Relaxed surfaces of NaCsV2O6 (C2/c)

Miller indices refer to the conventional cell with roughly a = 10.8 Å, b = 10.7 Å, c = 6.0 Å, beta = 100.0°. A slab's termination, or an adsorbate's site, needn't be the most stable one. Unless it was free, the lattice is the bulk crystal's, which may come from another functional.

A (110) slab (4 Cs, 4 Na, 24 O and 8 V atoms), relaxed in r2SCAN with the first 16 atoms held:
40
Lattice="5.8693 0 0 1.1468 7.5492 0 0 0 30.6561" pbc="T T F"
O 1.143 4.416 12.431
O 4.24 0.629 13.039
V 1.302 2.931 13.104
Cs 4.402 5.492 13.799
O 2.823 2.822 14.067
O 5.758 2.685 14.199
V 4.236 1.719 14.274
O 1.792 6.821 14.922
O 4.078 0.994 15.734
V 1.633 6.096 16.382
O 5.981 5.13 16.457
O 3.046 4.993 16.59
Cs 1.467 2.323 16.857
V 4.568 4.884 17.552
O 1.63 7.187 17.617
O 4.726 3.399 18.226
O 5.3 0.006 7.562
O 4.819 5.547 8.762
V 6.327 6.554 8.818
O 1.868 5.417 8.878
Cs 6.223 2.659 9.039
V 3.394 5.192 9.785
O 6.298 7.501 10.182
O 3.507 3.616 10.268
Na 3.26 0.958 11.016
O 3.402 6.261 11.053
O 1.299 1.76 11.943
Na 1.474 7.036 12.217
Na 4.395 0.78 18.44
O 4.57 6.055 18.713
O 2.467 1.554 19.603
Na 2.609 6.857 19.64
O 2.363 4.199 20.388
O 5.441 0.314 20.474
V 2.476 2.623 20.872
Cs 5.515 5.156 21.617
V 5.412 1.262 21.838
O 4.001 2.398 21.778
O 1.05 2.268 21.894
O 5.292 0.26 23.094

A (10-1) slab (8 Cs, 8 Na, 48 O and 16 V atoms), relaxed in r2SCAN with the first 24 atoms held:
80
Lattice="10.8626 0 0 0 11.0792 0 0 0 27.5533" pbc="T T F"
Na 1.026 0.474 12.388
Cs 7.633 0.474 12.388
Na 4.406 6.013 12.388
Cs 8.661 6.013 12.388
O 5.336 2.484 13.135
O 0.095 8.023 13.135
V 0.842 3.91 13.28
O 2.378 4.479 13.254
V 4.589 9.45 13.28
O 3.053 10.019 13.254
O 6.2 5.083 13.745
O 10.093 10.622 13.745
O 0.769 2.351 13.808
O 4.662 7.891 13.808
O 7.81 2.955 14.3
V 6.274 3.524 14.273
O 8.484 8.494 14.3
V 10.02 9.063 14.273
O 10.767 4.95 14.418
O 5.527 10.49 14.418
Cs 3.229 1.421 15.165
Na 9.837 1.421 15.165
Cs 2.202 6.96 15.165
Na 6.457 6.96 15.165
O 6.392 3.897 8.449
O 9.902 9.437 8.449
O 7.682 1.532 8.471
O 8.612 7.071 8.471
Na 9.719 0.568 8.674
Na 6.575 6.107 8.674
O 10.639 2.999 9.025
O 5.655 8.539 9.025
V 6.986 2.692 9.38
V 9.308 8.231 9.38
Cs 1.921 5.122 9.453
Cs 3.51 10.661 9.453
O 5.651 1.888 10.338
O 10.643 7.427 10.338
V 10.012 2.895 10.53
O 8.261 3.326 10.523
V 6.282 8.434 10.53
O 8.033 8.866 10.523
O 10.154 1.315 10.977
O 4.276 4.176 11.032
O 6.14 6.854 10.977
O 1.155 9.715 11.032
O 3.107 1.777 11.486
V 4.515 2.631 11.514
O 2.324 7.317 11.486
V 0.916 8.171 11.514
O 0.072 3.993 11.635
O 5.359 9.533 11.635
O 5.503 3.441 15.918
O 10.791 8.98 15.918
V 9.946 4.803 16.039
V 6.347 10.342 16.039
O 7.756 0.117 16.067
O 8.538 5.656 16.067
O 9.708 3.258 16.521
O 6.586 8.798 16.521
O 0.709 0.58 16.577
O 4.723 6.119 16.577
O 2.829 4.108 17.03
V 4.581 4.539 17.023
O 2.602 9.647 17.03
V 0.851 10.079 17.023
O 5.212 0.007 17.216
O 0.22 5.546 17.216
Cs 7.352 2.312 18.1
Cs 8.942 7.852 18.1
V 1.554 4.742 18.174
V 3.877 10.282 18.174
O 5.207 4.434 18.528
O 0.224 9.974 18.528
Na 1.144 1.326 18.88
Na 4.288 6.866 18.88
O 3.181 0.363 19.082
O 0.96 3.537 19.104
O 2.251 5.902 19.082
O 4.471 9.076 19.104
